Relaxed structures from a DFT study of the etch step (*O)3SiBr + HF(g) + H2O(g) → (*O)2SiBrF + *OH + H2O(g) (HF breaking the Si-O back bond, with H2O as the proton's relay) on α-cristobalite SiO2(101) with 4.9 single silanols per nm²

They can include metastable forms, forms that only their symmetry keeps from distorting, and reference structures, such as a clean host or a free molecule. Many lattices were held, and may come from another functional. Learned potentials proposed many of the starting structures, and made any amorphous part.

A slab (1 Br, 1 F, 16 H, 63 O and 32 Si atoms), relaxed in r2SCAN+rVV10 with the first 40 atoms held:
113
Lattice="12.8567 0 0 -2.0524 12.6918 0 0 0 25" pbc="T T F"
H 7.08 2.814 6
H 3.353 5.987 6
H -0.375 9.16 6
H 8.755 12.333 6
H 1.73 0.184 6.474
H 10.859 3.357 6.474
H 7.132 6.53 6.474
H 3.405 9.703 6.474
O 5.86 1.102 7.332
O 2.133 4.275 7.332
O 11.262 7.448 7.332
O 7.535 10.621 7.332
Si 6.589 2.542 7.355
Si 2.862 5.715 7.355
Si -0.866 8.888 7.355
Si 8.264 12.061 7.355
Si 2.254 0.295 7.843
O 9.267 0.518 7.774
Si 11.383 3.467 7.843
O 5.539 3.691 7.774
Si 7.656 6.64 7.843
O 1.812 6.864 7.774
Si 3.929 9.813 7.843
O 10.941 10.037 7.774
O 0 2.816 7.898
O 9.129 5.989 7.898
O 5.402 9.162 7.898
O 1.675 12.335 7.898
Si 5.232 0.017 8.345
O 2.383 1.84 8.29
Si 1.505 3.19 8.345
O 11.512 5.013 8.29
Si 10.634 6.363 8.345
O 7.785 8.186 8.29
Si 6.907 9.536 8.345
O 4.058 11.358 8.29
O 7.806 2.577 8.414
O 4.078 5.75 8.414
O 0.351 8.923 8.414
O 9.481 12.096 8.414
Si 5.38 4.894 8.848
Si 9.106 1.72 8.851
O 10.408 2.672 8.868
O 6.679 5.85 8.861
Si 1.65 8.065 8.853
O 2.952 9.023 8.863
Si 10.78 11.237 8.853
O -0.772 12.192 8.864
O 1.52 3.852 9.813
O 10.648 7.037 9.811
O 6.963 10.154 9.825
O 5.261 0.621 9.852
O 5.206 4.298 10.337
O 1.452 7.483 10.345
O 10.578 10.67 10.349
O 8.897 1.125 10.352
H 5.372 11.973 10.751
O 0.01 2.24 11.226
Si 0.813 3.646 11.244
O 9.079 5.501 11.23
Si 9.94 6.873 11.246
Si 4.556 0.508 11.305
O 5.409 8.622 11.347
Si 6.225 10.012 11.257
O 5.192 11.26 11.378
O 1.731 11.788 11.395
O 3.53 1.741 11.534
O -0.196 4.872 11.542
O 8.972 8.124 11.557
Si 9.398 1.477 11.865
Si 5.663 4.579 11.867
Si 1.917 7.712 11.882
Si 11.051 10.926 11.879
O 9.556 3.067 12.074
O 3.379 7.087 12.135
O -0.34 10.305 12.12
O 10.834 0.821 12.167
O 7.124 3.953 12.162
O 5.788 6.155 12.166
O 2.033 9.284 12.229
O -1.684 12.504 12.202
Si 8.668 4.393 12.341
O 5.693 0.677 12.443
Si 12.395 1.183 12.368
O 1.956 3.667 12.388
O 11.096 6.842 12.381
Si 4.917 7.497 12.413
O 7.373 10.073 12.395
Si 1.205 10.654 12.432
Si 3.309 2.843 12.716
Si -0.438 5.97 12.713
Si 8.7 9.211 12.736
O 4.577 3.842 12.81
O 0.839 6.956 12.829
O 9.977 10.201 12.849
O 8.323 0.843 12.887
Si 6.883 0.502 13.492
O -0.201 1.848 13.832
O 8.943 4.988 13.828
O 5.071 8.033 13.929
O 1.396 11.214 13.944
O 2.99 2.141 14.145
H 9.866 4.975 14.126
O -0.806 5.218 14.112
O 8.353 8.459 14.135
F 4.818 11.751 14.129
H 0.699 1.763 14.181
H 5.958 8.256 14.239
H -0.373 4.377 14.3
H 8.786 7.62 14.327
H 2.068 10.791 14.486
H 3.722 1.754 14.639
Br 6.477 1.862 15.179

A slab (1 Br, 1 F, 16 H, 63 O and 32 Si atoms), relaxed in r2SCAN+rVV10 with the first 40 atoms held:
113
Lattice="12.8567 0 0 -2.0524 12.6918 0 0 0 25" pbc="T T F"
H 7.08 2.814 6
H 3.353 5.987 6
H -0.375 9.16 6
H 8.755 12.333 6
H 1.73 0.184 6.474
H 10.859 3.357 6.474
H 7.132 6.53 6.474
H 3.405 9.703 6.474
O 5.86 1.102 7.332
O 2.133 4.275 7.332
O 11.262 7.448 7.332
O 7.535 10.621 7.332
Si 6.589 2.542 7.355
Si 2.862 5.715 7.355
Si -0.866 8.888 7.355
Si 8.264 12.061 7.355
Si 2.254 0.295 7.843
O 9.267 0.518 7.774
Si 11.383 3.467 7.843
O 5.539 3.691 7.774
Si 7.656 6.64 7.843
O 1.812 6.864 7.774
Si 3.929 9.813 7.843
O 10.941 10.037 7.774
O 0 2.816 7.898
O 9.129 5.989 7.898
O 5.402 9.162 7.898
O 1.675 12.335 7.898
Si 5.232 0.017 8.345
O 2.383 1.84 8.29
Si 1.505 3.19 8.345
O 11.512 5.013 8.29
Si 10.634 6.363 8.345
O 7.785 8.186 8.29
Si 6.907 9.536 8.345
O 4.058 11.358 8.29
O 7.806 2.577 8.414
O 4.078 5.75 8.414
O 0.351 8.923 8.414
O 9.481 12.096 8.414
Si 5.38 4.894 8.849
Si 9.106 1.72 8.852
O 10.408 2.672 8.869
O 6.679 5.85 8.862
Si 1.649 8.065 8.854
O 2.952 9.023 8.864
Si 10.778 11.237 8.851
O -0.772 12.19 8.864
O 1.523 3.851 9.814
O 10.653 7.038 9.81
O 6.966 10.15 9.826
O 5.263 0.614 9.854
O 5.205 4.298 10.337
O 1.449 7.493 10.35
O 10.561 10.668 10.344
O 8.903 1.129 10.354
H 5.391 11.978 10.753
O 0.031 2.225 11.225
Si 0.823 3.637 11.245
O 9.086 5.493 11.219
Si 9.944 6.866 11.244
Si 4.568 0.503 11.313
Si 6.231 10.013 11.261
O 5.408 8.627 11.357
O 5.203 11.265 11.377
O 1.732 11.789 11.408
O 3.547 1.74 11.541
O -0.194 4.856 11.546
O 8.972 8.113 11.557
Si 9.407 1.477 11.868
Si 5.665 4.581 11.867
Si 1.913 7.711 11.888
Si 11.047 10.91 11.871
O 9.563 3.066 12.084
O 3.378 7.088 12.131
O -0.345 10.273 12.081
O 10.845 0.822 12.163
O 7.128 3.954 12.157
O 5.788 6.157 12.162
O -1.678 12.486 12.204
Si 8.671 4.393 12.337
O 2.017 9.278 12.264
O 5.708 0.663 12.448
Si 12.408 1.171 12.367
O 1.965 3.664 12.389
O 11.099 6.831 12.379
Si 4.915 7.498 12.416
O 7.382 10.07 12.396
Si 1.189 10.654 12.426
Si 3.319 2.842 12.72
Si -0.437 5.957 12.714
Si 8.702 9.198 12.738
O 4.584 3.843 12.815
O 0.84 6.943 12.832
O 8.334 0.84 12.888
O 9.983 10.186 12.851
Si 6.898 0.482 13.497
O -0.184 1.834 13.831
O 8.941 5.005 13.82
O 5.062 8.02 13.937
O 1.372 11.279 13.915
O 2.994 2.138 14.148
H 9.861 4.983 14.125
O -0.806 5.207 14.114
O 8.361 8.441 14.135
F 4.864 11.733 14.128
H 0.72 1.762 14.171
H 5.942 8.268 14.246
H -0.381 4.361 14.299
H 8.743 7.57 14.291
H 3.718 1.713 14.623
H 1.484 10.671 14.649
Br 6.484 1.841 15.183

A slab (1 Br, 1 F, 16 H, 63 O and 32 Si atoms), relaxed in r2SCAN+rVV10 with the first 40 atoms held:
113
Lattice="12.8567 0 0 -2.0524 12.6918 0 0 0 25" pbc="T T F"
H 7.08 2.814 6
H 3.353 5.987 6
H -0.375 9.16 6
H 8.755 12.333 6
H 1.73 0.184 6.474
H 10.859 3.357 6.474
H 7.132 6.53 6.474
H 3.405 9.703 6.474
O 5.86 1.102 7.332
O 2.133 4.275 7.332
O 11.262 7.448 7.332
O 7.535 10.621 7.332
Si 6.589 2.542 7.355
Si 2.862 5.715 7.355
Si -0.866 8.888 7.355
Si 8.264 12.061 7.355
Si 2.254 0.295 7.843
O 9.267 0.518 7.774
Si 11.383 3.467 7.843
O 5.539 3.691 7.774
Si 7.656 6.64 7.843
O 1.812 6.864 7.774
Si 3.929 9.813 7.843
O 10.941 10.037 7.774
O 0 2.816 7.898
O 9.129 5.989 7.898
O 5.402 9.162 7.898
O 1.675 12.335 7.898
Si 5.232 0.017 8.345
O 2.383 1.84 8.29
Si 1.505 3.19 8.345
O 11.512 5.013 8.29
Si 10.634 6.363 8.345
O 7.785 8.186 8.29
Si 6.907 9.536 8.345
O 4.058 11.358 8.29
O 7.806 2.577 8.414
O 4.078 5.75 8.414
O 0.351 8.923 8.414
O 9.481 12.096 8.414
Si 5.379 4.895 8.849
Si 10.779 11.238 8.849
Si 9.106 1.718 8.852
O 10.408 2.671 8.868
O 6.679 5.85 8.863
Si 1.649 8.066 8.853
O 2.953 9.022 8.864
O -0.771 12.19 8.864
O 1.533 3.855 9.811
O 10.628 7.029 9.816
O 6.985 10.145 9.827
O 5.272 0.614 9.854
O 8.902 1.111 10.349
O 5.191 4.31 10.34
O 10.565 10.668 10.34
O 1.442 7.502 10.352
H 5.423 11.97 10.75
O 0.038 2.221 11.206
Si 0.833 3.631 11.242
Si 4.59 0.48 11.316
O 9.096 5.496 11.28
Si 9.95 6.871 11.273
O 5.394 8.628 11.336
Si 6.251 9.999 11.257
O 5.228 11.257 11.372
O 1.776 11.752 11.399
O 3.56 1.704 11.559
O -0.181 4.846 11.552
O 8.984 8.121 11.6
Si 9.419 1.46 11.858
Si 5.668 4.561 11.869
Si 1.917 7.7 11.888
Si 11.062 10.918 11.86
O 10.862 0.804 12.141
O 9.566 3.047 12.062
O 7.126 3.921 12.127
O 3.389 7.079 12.103
O -0.335 10.259 12.064
O 5.79 6.137 12.201
O -1.643 12.494 12.185
Si 12.422 1.166 12.349
O 2.027 9.263 12.296
O 1.978 3.64 12.385
Si 8.666 4.363 12.357
O 11.134 6.836 12.375
Si 4.927 7.485 12.389
O 7.376 10.029 12.413
Si 1.194 10.642 12.421
O 5.73 0.627 12.451
Si 3.326 2.817 12.726
Si -0.423 5.944 12.724
O 4.592 3.818 12.819
O 0.865 6.921 12.839
Si 8.734 9.215 12.783
O 8.359 0.812 12.889
O 9.996 10.226 12.851
Si 6.927 0.43 13.489
O -0.182 1.835 13.813
O 8.856 4.887 13.873
O 5.22 7.987 13.909
O 1.363 11.301 13.897
O -0.78 5.197 14.124
F 4.904 11.66 14.091
H 0.721 1.771 14.156
O 2.998 2.126 14.16
H 9.752 5.084 14.177
O 8.603 8.533 14.24
H 4.958 8.88 14.153
H -0.423 4.313 14.269
H 7.79 8.052 14.429
H 3.717 1.684 14.626
H 1.11 10.78 14.663
Br 6.502 1.737 15.21

A slab (1 Br, 1 F, 16 H, 63 O and 32 Si atoms), relaxed in r2SCAN+rVV10 with the first 40 atoms held:
113
Lattice="12.8567 0 0 -2.0524 12.6918 0 0 0 25" pbc="T T F"
H 7.08 2.814 6
H 3.353 5.987 6
H -0.375 9.16 6
H 8.755 12.333 6
H 1.73 0.184 6.474
H 10.859 3.357 6.474
H 7.132 6.53 6.474
H 3.405 9.703 6.474
O 5.86 1.102 7.332
O 2.133 4.275 7.332
O 11.262 7.448 7.332
O 7.535 10.621 7.332
Si 6.589 2.542 7.355
Si 2.862 5.715 7.355
Si -0.866 8.888 7.355
Si 8.264 12.061 7.355
Si 2.254 0.295 7.843
O 9.267 0.518 7.774
Si 11.383 3.467 7.843
O 5.539 3.691 7.774
Si 7.656 6.64 7.843
O 1.812 6.864 7.774
Si 3.929 9.813 7.843
O 10.941 10.037 7.774
O 0 2.816 7.898
O 9.129 5.989 7.898
O 5.402 9.162 7.898
O 1.675 12.335 7.898
Si 5.232 0.017 8.345
O 2.383 1.84 8.29
Si 1.505 3.19 8.345
O 11.512 5.013 8.29
Si 10.634 6.363 8.345
O 7.785 8.186 8.29
Si 6.907 9.536 8.345
O 4.058 11.358 8.29
O 7.806 2.577 8.414
O 4.078 5.75 8.414
O 0.351 8.923 8.414
O 9.481 12.096 8.414
Si 9.105 1.719 8.849
Si 5.381 4.893 8.85
Si 10.776 11.239 8.849
O 10.408 2.674 8.864
O 6.682 5.847 8.864
Si 1.65 8.067 8.857
O 2.956 9.018 8.868
O -0.77 12.188 8.868
O 5.267 0.629 9.842
O 1.537 3.807 9.837
O 10.664 7.015 9.819
O 6.915 10.169 9.827
O 8.913 1.143 10.346
O 5.198 4.302 10.343
O 10.533 10.677 10.341
O 1.444 7.514 10.362
O 0.065 2.12 11.224
O 9.169 5.375 11.211
O 5.628 8.321 11.228
Si 4.597 0.397 11.283
Si 0.856 3.534 11.27
Si 9.987 6.774 11.258
Si 6.24 9.827 11.251
O 1.84 11.638 11.337
O 3.488 1.552 11.542
O 5.034 10.883 11.514
O -0.155 4.743 11.609
O 8.984 7.986 11.601
Si 9.425 1.393 11.857
Si 5.691 4.447 11.878
Si 1.943 7.673 11.898
Si 11.056 10.844 11.862
O -0.326 10.202 11.98
O 10.86 0.705 12.11
O 7.174 3.839 12.089
O 3.423 7.055 12.06
H 4.338 10.538 12.087
O 9.61 2.966 12.179
Si 8.706 4.298 12.335
O -1.649 12.404 12.285
O 5.706 0.575 12.448
Si 12.405 1.082 12.365
O 1.998 3.505 12.424
O 5.774 5.977 12.356
O 11.156 6.753 12.378
Si 4.974 7.378 12.38
O 2.041 9.227 12.353
O 7.407 9.968 12.367
Si 1.184 10.596 12.406
Si 3.346 2.662 12.717
Si -0.388 5.88 12.743
Si 8.723 9.107 12.746
O 4.639 3.622 12.789
O 0.901 6.854 12.831
O 10.013 10.087 12.838
O 8.357 0.715 12.859
Si 6.917 0.436 13.481
O -0.261 1.785 13.826
O 8.904 4.958 13.81
O 5.072 8.106 13.82
O 1.285 11.213 13.899
H 1.028 12.131 14.039
O 3.135 1.898 14.148
H 9.806 4.926 14.161
O -0.754 5.165 14.161
H 5.948 8.301 14.176
O 8.376 8.394 14.165
F 4.838 11.704 14.155
H 0.59 1.651 14.26
H -0.388 4.286 14.317
H 8.725 7.509 14.324
H 3.897 1.917 14.744
Br 6.566 1.854 15.137

A slab (1 Br, 1 F, 16 H, 63 O and 32 Si atoms), relaxed in r2SCAN+rVV10 with the first 40 atoms held:
113
Lattice="12.8567 0 0 -2.0524 12.6918 0 0 0 25" pbc="T T F"
H 7.08 2.814 6
H 3.353 5.987 6
H -0.375 9.16 6
H 8.755 12.333 6
H 1.73 0.184 6.474
H 10.859 3.357 6.474
H 7.132 6.53 6.474
H 3.405 9.703 6.474
O 5.86 1.102 7.332
O 2.133 4.275 7.332
O 11.262 7.448 7.332
O 7.535 10.621 7.332
Si 6.589 2.542 7.355
Si 2.862 5.715 7.355
Si -0.866 8.888 7.355
Si 8.264 12.061 7.355
Si 2.254 0.294 7.843
O 9.266 0.518 7.774
Si 11.383 3.467 7.843
O 5.539 3.691 7.774
Si 7.656 6.64 7.843
O 1.812 6.864 7.774
Si 3.929 9.813 7.843
O 10.942 10.037 7.774
O 0 2.816 7.898
O 9.129 5.989 7.898
O 5.402 9.162 7.898
O 1.675 12.335 7.898
Si 5.232 0.017 8.345
O 2.383 1.84 8.29
Si 1.505 3.19 8.345
O 11.512 5.013 8.29
Si 10.634 6.363 8.345
O 7.785 8.186 8.29
Si 6.907 9.536 8.345
O 4.058 11.358 8.29
O 7.806 2.577 8.414
O 4.078 5.75 8.414
O 0.351 8.923 8.414
O 9.48 12.096 8.414
Si 10.778 11.238 8.849
Si 9.107 1.718 8.853
O 10.408 2.676 8.864
Si 5.38 4.893 8.852
O 6.681 5.848 8.865
Si 1.65 8.066 8.851
O 2.955 9.021 8.871
O -0.771 12.19 8.869
O 5.237 0.631 9.845
O 1.531 3.836 9.822
O 10.661 7.02 9.818
O 6.927 10.169 9.826
O 5.198 4.304 10.345
O 1.443 7.492 10.348
O 10.559 10.655 10.337
O 8.933 1.144 10.354
O 0.074 2.162 11.229
O 9.148 5.409 11.223
O 5.593 8.364 11.239
Si 6.232 9.858 11.247
Si 4.59 0.442 11.306
Si 0.848 3.584 11.256
Si 9.975 6.802 11.257
O 1.824 11.684 11.389
O 5.038 10.933 11.484
O 3.5 1.607 11.585
O -0.175 4.791 11.58
O 8.981 8.026 11.589
Si 9.441 1.414 11.866
Si 5.689 4.466 11.881
Si 1.945 7.663 11.877
H 4.258 10.561 11.913
Si 11.063 10.861 11.86
O -0.323 10.208 12.034
O 10.882 0.75 12.145
O 7.169 3.853 12.098
O 3.419 7.04 12.06
O 9.607 2.993 12.166
O -1.638 12.426 12.228
Si 8.698 4.318 12.339
O 5.793 6.007 12.328
O 2.063 9.228 12.293
O 5.73 0.606 12.439
Si 12.437 1.111 12.369
O 2.001 3.609 12.394
O 11.14 6.785 12.384
Si 4.966 7.389 12.379
O 7.394 10.001 12.367
Si 1.199 10.594 12.411
Si 3.318 2.738 12.74
Si -0.401 5.909 12.731
Si 8.716 9.143 12.738
O 4.633 3.671 12.808
O 0.888 6.887 12.828
O 10.005 10.123 12.838
O 8.375 0.731 12.868
Si 6.93 0.449 13.481
O -0.172 1.778 13.834
O 8.901 4.968 13.819
O 5.051 8.096 13.832
O 1.354 11.251 13.889
O -0.759 5.189 14.148
F 4.846 11.709 14.143
H 0.73 1.707 14.181
O 2.973 2.077 14.185
H 9.805 4.931 14.165
H 5.927 8.311 14.179
O 8.366 8.423 14.154
H -0.34 4.342 14.339
H 8.718 7.54 14.311
H 3.679 1.61 14.647
H 1.35 10.668 14.652
Br 6.557 1.845 15.144

A slab (1 Br, 1 F, 16 H, 63 O and 32 Si atoms), relaxed in r2SCAN+rVV10 with the first 40 atoms held:
113
Lattice="12.8567 0 0 -2.0524 12.6918 0 0 0 25" pbc="T T F"
H 7.08 2.814 6
H 3.353 5.987 6
H -0.375 9.16 6
H 8.755 12.333 6
H 1.73 0.184 6.474
H 10.859 3.357 6.474
H 7.132 6.53 6.474
H 3.405 9.703 6.474
O 5.86 1.102 7.332
O 2.133 4.275 7.332
O 11.262 7.448 7.332
O 7.535 10.621 7.332
Si 6.589 2.542 7.355
Si 2.862 5.715 7.355
Si -0.866 8.888 7.355
Si 8.264 12.061 7.355
Si 2.254 0.295 7.843
O 9.267 0.518 7.774
Si 11.383 3.467 7.843
O 5.539 3.691 7.774
Si 7.656 6.64 7.843
O 1.812 6.864 7.774
Si 3.929 9.813 7.843
O 10.941 10.037 7.774
O 0 2.816 7.898
O 9.129 5.989 7.898
O 5.402 9.162 7.898
O 1.675 12.335 7.898
Si 5.232 0.017 8.345
O 2.383 1.84 8.29
Si 1.505 3.19 8.345
O 11.512 5.013 8.29
Si 10.634 6.363 8.345
O 7.785 8.186 8.29
Si 6.907 9.536 8.345
O 4.058 11.358 8.29
O 7.806 2.577 8.414
O 4.078 5.75 8.414
O 0.351 8.923 8.414
O 9.481 12.096 8.414
O 10.413 2.656 8.843
Si 10.771 11.241 8.847
Si 9.103 1.713 8.86
Si 5.37 4.887 8.85
O 6.679 5.836 8.864
Si 1.655 8.066 8.856
O 2.958 9.024 8.867
O -0.77 12.18 8.865
O 1.591 3.908 9.785
O 10.732 7.013 9.816
O 6.852 10.154 9.845
O 5.301 0.576 9.866
O 5.118 4.265 10.321
O 10.458 10.717 10.34
O 8.961 1.171 10.387
O 1.504 7.516 10.371
O 1.63 11.566 11.081
O 0.343 2.204 11.243
O 5.795 8.161 11.208
Si 4.566 0.218 11.252
Si 1.053 3.651 11.276
O 8.983 5.764 11.328
Si 10.089 6.931 11.284
Si 6.285 9.697 11.282
O 3.599 1.439 11.633
O 9.877 3.35 11.6
O 9.293 8.296 11.573
Si 9.657 1.748 11.747
O 0.005 4.801 11.682
O 7.278 3.809 11.766
Si 5.751 4.319 11.81
O 5 10.591 11.751
Si 11.017 10.929 11.839
Si 2.003 7.735 11.901
O -0.451 10.104 11.914
O 11.032 0.938 11.995
Si 8.745 4.392 12.126
O 3.501 7.183 12.118
Si 1.041 10.597 12.247
O -1.529 12.475 12.167
Si 12.589 1.182 12.336
O 2.304 3.662 12.307
O 2.001 9.304 12.313
O 5.751 5.823 12.368
O 11.235 6.725 12.402
Si 5.086 7.281 12.389
O 7.422 9.948 12.397
O 3.611 12.673 12.46
Si 3.459 2.615 12.736
O 4.873 3.394 12.813
Si -0.265 5.931 12.813
Si 8.822 9.247 12.783
O 0.981 6.956 12.871
O 9.968 10.376 12.943
Si 4.569 11.5 12.995
O 8.73 1.707 13.07
H 8.541 0.872 13.506
O 1.016 11.457 13.638
O 8.907 4.722 13.715
F 5.9 12.066 13.658
O -0.12 1.792 13.831
O 5.366 7.971 13.826
O 2.991 1.93 14.14
H 6.284 8 14.131
O 8.5 8.421 14.147
H 3.101 0.968 14.166
H 0.78 1.914 14.169
H 8.711 3.974 14.289
O -0.403 5.299 14.293
H 1.626 11.147 14.322
H 11.868 4.544 14.399
H 9.113 7.736 14.433
Br 3.779 10.507 14.799
